Relaxed structures: amorphous Fe45Co28Al15Zr12

A learned potential made each cell by melting and quenching, and DFT then relaxed it at 0 K.

A cell of the glass, with its volume free (Al15Co29Fe46Zr12), relaxed in r2SCAN:
102
Lattice="11.0489 0 0 0 11.0489 0 0 0 11.0489" pbc="T T T"
Co 5.558 9.182 0.003
Zr 9.92 3.608 0.07
Fe 5.925 5.116 0.102
Co 4.486 6.941 0.118
Zr 2.582 8.939 0.137
Co 7.316 3.195 0.219
Fe 8.536 1.151 0.376
Fe 7.822 9.639 0.45
Fe 4.102 0.112 0.551
Co 8.154 5.523 0.614
Zr 10.602 10.151 0.702
Co 2.124 6.385 0.77
Co 9.233 7.616 0.817
Al 1.875 1.221 0.92
Zr 4.795 2.639 0.966
Fe 10.759 5.874 1.235
Co 6.351 0.259 1.355
Fe 1.763 4.001 1.495
Fe 10.585 1.795 1.815
Zr 6.751 7.391 1.929
Co 0.51 8.181 1.985
Fe 4.663 9.452 2.172
Co 6.295 4.392 2.34
Co 7.506 2.289 2.403
Zr 4.076 5.714 2.548
Al 8.658 4.465 2.63
Fe 1.987 10.349 2.567
Al 8.516 0.169 2.694
Co 3.62 0.942 2.81
Fe 9.137 8.832 2.819
Fe 1.282 6.209 3.075
Fe 11.03 4.189 3.199
Al 2.792 8.193 3.164
Fe 10.892 0.005 3.326
Fe 1.623 2.211 3.286
Co 9.69 6.607 3.363
Co 6.584 9.847 3.36
Co 5.871 1.038 3.506
Al 4.476 3.132 3.712
Fe 9.498 2.362 3.889
Fe 2.321 4.368 4.299
Fe 7.002 5.908 4.305
Co 7.467 8.124 4.498
Fe 7.008 3.48 4.556
Fe 4.942 7.894 4.58
Al 4.371 10.468 4.623
Zr 0.278 8.696 4.657
Al 1.809 0.293 4.901
Co 8.818 9.999 4.912
Fe 9.246 4.675 4.979
Fe 2.607 6.664 5.084
Al 7.657 1.202 5.151
Fe 0.306 5.835 5.289
Fe 10.26 0.563 5.601
Co 5.215 1.741 5.625
Fe 2.993 2.423 5.631
Al 4.804 5.065 5.64
Zr 0.308 3.036 5.735
Al 9.142 7.123 5.842
Fe 2.688 9.034 5.769
Fe 6.622 10.03 5.816
Co 7.468 5.175 6.506
Fe 6.341 7.401 6.495
Fe 8.88 2.889 6.695
Co 4.728 9.371 6.979
Fe 0.934 10.493 7.031
Fe 3.37 0.303 7.099
Fe 6.594 3.096 7.115
Fe 3.738 7.162 7.067
Fe 9.527 9.554 7.192
Zr 2.287 4.83 7.323
Fe 9.934 5.14 7.335
Co 8.116 0.498 7.373
Fe 4.22 2.959 7.631
Fe 5.743 0.843 7.71
Zr 0.379 7.429 7.749
Fe 10.413 1.048 7.919
Al 1.752 1.995 7.964
Co 8.188 6.935 8.074
Al 2.564 9.099 8.307
Zr 5.518 5.549 8.463
Co 10.7 3.355 8.589
Zr 6.931 9.413 8.566
Co 7.982 4.446 9.02
Fe 8.351 2.142 9.098
Fe 4.73 8.037 9.11
Co 0.209 9.854 9.136
Co 2.72 6.789 9.349
Fe 4.386 10.446 9.291
Co 5.824 3.029 9.439
Co 8.99 10.877 9.546
Fe 1.979 0.18 9.615
Fe 3.801 1.733 9.628
Al 9.323 8.49 9.614
Al 0.854 5.289 9.843
Fe 9.547 6.039 9.779
Fe 6.353 0.702 10.143
Fe 10.89 1.309 10.201
Fe 1.636 2.939 10.247
Co 7.115 7.196 10.214
Al 3.483 4.611 10.332
Co 0.359 7.6 10.548

A cell of the glass, with its volume free (Al15Co27Fe44Zr12), relaxed in r2SCAN:
98
Lattice="10.9034 0 0 0 10.9034 0 0 0 10.9034" pbc="T T T"
Zr 9.617 8.134 0.005
Co 1.111 0.993 0.543
Co 9.734 5.228 0.628
Fe 4.442 8.416 0.598
Fe 5.493 4.574 0.669
Fe 1.692 7.832 0.713
Al 6.905 0.599 1.2
Fe 10.046 3.011 1.25
Fe 3.608 6.216 1.218
Co 7.524 9.009 1.258
Fe 9.435 0.042 1.494
Al 6.2 6.875 1.473
Zr 3.617 0.473 1.626
Co 3.471 3.298 1.625
Co 1.503 4.931 1.569
Al 0.755 9.861 1.841
Fe 5.747 2.687 2.137
Co 0 7.004 2.052
Fe 7.573 4.598 2.161
Fe 8.577 6.713 2.181
Co 2.971 8.944 2.455
Al 5.609 9.475 2.614
Zr 1.01 1.98 2.775
Co 9.437 8.852 2.784
Zr 8.465 2.111 3.228
Al 2.177 6.601 3.184
Co 7.802 10.396 3.323
Zr 10.436 4.808 3.428
Co 4.593 7.494 3.359
Zr 5.094 4.989 3.492
Fe 5.91 0.846 3.605
Fe 2.385 4.116 3.769
Fe 7.092 7.604 3.848
Co 10.376 0.006 3.923
Fe 3.777 2.1 3.886
Fe 0.521 8.451 3.979
Fe 1.854 10.64 4.03
Co 4.064 10.424 4.31
Co 7.756 5.287 4.44
Fe 9.575 7.031 4.513
Fe 6.23 2.897 4.751
Fe 10.717 2.732 4.908
Al 2.894 8.394 4.927
Co 6.184 9.849 5.124
Co 3.436 5.934 5.228
Fe 1.175 6.567 5.522
Zr 8.808 9.297 5.513
Fe 7.567 0.968 5.627
Fe 8.48 3.387 5.777
Co 4.012 3.535 5.767
Fe 1.571 4.228 5.997
Fe 9.983 0.892 6.135
Al 4.945 1.047 6.068
Zr 5.417 7.612 6.071
Al 0.785 9.731 6.13
Fe 10.031 5.287 6.162
Zr 2.047 1.528 6.315
Al 6.187 4.764 6.442
Fe 8.07 6.575 6.485
Co 3.768 9.828 6.745
Fe 10.441 7.63 6.995
Co 6.489 2.408 7.335
Al 10.527 3.22 7.263
Fe 2.378 7.873 7.297
Zr 3.687 5.546 7.721
Zr 6.72 10.062 7.752
Co 0.867 5.717 7.971
Fe 8.74 1.652 8.054
Fe 4.177 2.798 8.081
Fe 8.076 4.133 8.126
Al 9.866 10.089 8.243
Fe 1.888 10.114 8.311
Fe 6.587 6.436 8.382
Co 8.461 8.083 8.39
Fe 0.442 1.275 8.469
Fe 1.753 3.578 8.499
Fe 4.363 0.303 8.553
Fe 4.49 8.521 8.772
Fe 9.497 6.006 8.862
Co 5.83 4.215 9.117
Co 0.614 8.052 9.068
Fe 6.745 1.215 9.32
Fe 10.165 3.734 9.572
Al 2.569 1.453 9.654
Fe 2.765 7.126 9.658
Co 5.018 6.41 10.129
Co 6.699 8.217 10.066
Co 8.148 10.406 10.129
Co 0.399 10.127 10.247
Al 9.833 1.275 10.316
Al 3.302 4.448 10.301
Fe 0.794 5.795 10.353
Co 7.624 5.835 10.477
Fe 2.777 9.765 10.467
Fe 5.516 10.25 10.463
Al 4.939 2.243 10.596
Zr 7.732 3.127 10.834
Fe 1.154 3.23 10.881

A cell of the glass, with its volume free (Al15Co29Fe46Zr12), relaxed in r2SCAN:
102
Lattice="11.0433 0 0 0 11.0433 0 0 0 11.0433" pbc="T T T"
Fe 0.703 4.961 0.02
Co 3.041 4.404 0.286
Fe 5.46 3.658 0.418
Fe 0.324 7.402 0.362
Fe 5.378 9.14 0.449
Fe 10.071 2.832 0.666
Co 5.092 5.967 0.711
Co 7.644 9.492 0.993
Fe 3.436 2.05 1.132
Al 7.547 5.367 1.115
Co 3.62 10.508 1.104
Zr 0.71 0.66 1.228
Fe 3.617 7.665 1.316
Fe 10.231 9.321 1.275
Co 7.564 1.605 1.426
Co 9.001 7.293 1.365
Al 1.701 9.068 1.949
Al 10.128 5.14 2.004
Al 1.85 6.129 2.056
Fe 5.814 10.97 2.195
Fe 3.895 4.3 2.444
Zr 1.312 3.351 2.534
Zr 6.395 7.63 2.537
Al 8.866 10.947 2.489
Fe 8.014 3.491 2.647
Al 5.543 2.444 2.797
Co 9.989 1.996 2.924
Co 6.079 4.928 2.923
Fe 10.881 7.524 2.891
Fe 2.825 0.456 3.072
Fe 4.109 9.231 3.09
Co 4.165 6.531 3.441
Fe 8.848 8.635 3.372
Fe 8.5 6.13 3.731
Co 6.807 9.85 3.875
Zr 0.085 10.092 4.036
Co 3.425 2.464 4.184
Co 2.521 5.122 4.233
Fe 0.374 5.708 4.297
Fe 1.99 7.658 4.275
Fe 1.041 1.41 4.373
Zr 7.579 1.279 4.519
Al 4.829 0.049 4.648
Zr 9.697 3.827 4.807
Co 7.013 3.891 4.863
Co 4.673 4.213 4.902
Fe 6.059 6.151 4.999
Co 5.092 8.395 5.043
Fe 2.527 9.974 4.996
Co 10.026 1.295 5.316
Co 8.837 10.087 5.316
Al 7.507 8.052 5.372
Zr 10.223 7.641 5.906
Zr 1.55 3.535 5.974
Fe 2.924 1.034 6.138
Al 5.528 2.072 6.288
Fe 8.165 5.66 6.27
Zr 3.704 6.214 6.386
Fe 1.251 6.256 6.521
Fe 6.453 10.209 6.5
Co 1.537 8.592 6.631
Fe 0.596 0.203 6.65
Fe 7.959 2.822 6.797
Al 3.998 9.399 6.905
Fe 5.99 4.577 7.063
Al 9.028 0.38 7.339
Fe 10.448 2.488 7.353
Fe 3.829 3.39 7.443
Fe 10.422 5.062 7.425
Co 8.365 9.123 7.521
Zr 6.179 7.287 7.734
Co 6.751 0.682 8.248
Fe 4.315 0.89 8.163
Co 1.975 1.998 8.215
Fe 10.608 9.554 8.187
Co 8.791 7.003 8.327
Fe 2.026 10.248 8.269
Fe 8.326 4.464 8.447
Co 2.949 7.681 8.455
Al 1.86 4.697 8.713
Fe 6.051 2.995 8.857
Al 0.383 7.119 8.86
Fe 8.589 2.109 9.004
Fe 4.386 5.164 9.121
Co 0.117 0.971 9.19
Fe 4.47 9.808 9.278
Al 6.954 9.544 9.428
Fe 10.519 3.584 9.46
Co 3.733 2.805 9.764
Fe 6.631 5.323 9.814
Fe 4.8 7.465 9.975
Co 9.365 8.401 10.129
Al 2.704 0.554 10.177
Co 0.48 9.84 10.347
Fe 9.407 5.766 10.396
Zr 9.058 0.119 10.541
Co 2.548 6.478 10.501
Fe 2.607 8.961 10.505
Co 1.424 2.688 10.636
Zr 5.756 0.94 10.697
Fe 7.861 3.298 10.799
Fe 7.254 7.434 10.778
